Relaxed surfaces of La2O2Se (P-3m1)

Miller indices refer to the conventional cell with roughly a = 4.1 Å, c = 7.1 Å. A slab's termination, or an adsorbate's site, needn't be the most stable one. Unless it was free, the lattice is the bulk crystal's, which may come from another functional.

A (01-11) slab (6 La, 6 O and 3 Se atoms), relaxed in r2SCAN+rVV10:
15
Lattice="4.0774 0 0 -2.0387 7.9714 0 0 0 23.8119" pbc="T T F"
O 2.039 4.462 8.092
Se 0 0.02 8.567
La 0 5.519 8.623
La 2.039 2.365 9.008
O 0 3.391 9.798
O 0 6.069 10.962
La 2.039 7.162 11.675
Se 2.039 1.564 11.906
La 0 3.937 12.137
O 2.039 5.031 12.85
O 2.039 7.709 14.014
La 2.039 0.763 14.804
Se 0 3.108 15.245
La 2.039 5.581 15.189
O 0 6.638 15.72

A (01-11) slab with CO added as an adsorbate (1 C, 12 La, 13 O and 6 Se atoms), relaxed in r2SCAN+rVV10 with the first 18 atoms held:
32
Lattice="8.1549 0 0 -2.0387 7.9714 0 0 0 23.8119" pbc="T T F"
O 2.039 4.462 6.842
O 6.117 4.462 6.842
Se 0 0.02 7.317
Se 4.078 0.02 7.317
La 0 5.519 7.373
La 4.078 5.519 7.373
La 2.039 2.365 7.758
La 6.116 2.365 7.758
O 0 3.391 8.548
O 4.077 3.391 8.548
O 0 6.069 9.712
O 4.078 6.069 9.712
La 2.039 7.162 10.425
La 6.116 7.162 10.425
Se 2.039 1.564 10.656
Se 6.116 1.564 10.656
La 0 3.937 10.887
La 4.077 3.937 10.887
O 2.039 5.032 11.598
O 6.116 5.031 11.599
O 2.048 7.702 12.77
O 6.108 7.701 12.77
La 2.039 0.757 13.576
La 6.118 0.756 13.56
La 2.041 5.587 13.937
La 6.115 5.585 13.941
Se -0.004 3.112 14.004
Se 4.084 3.117 14.002
O 0.001 6.619 14.47
O 4.077 6.645 14.492
C 2.056 1.819 16.272
O 2.065 2.382 17.252
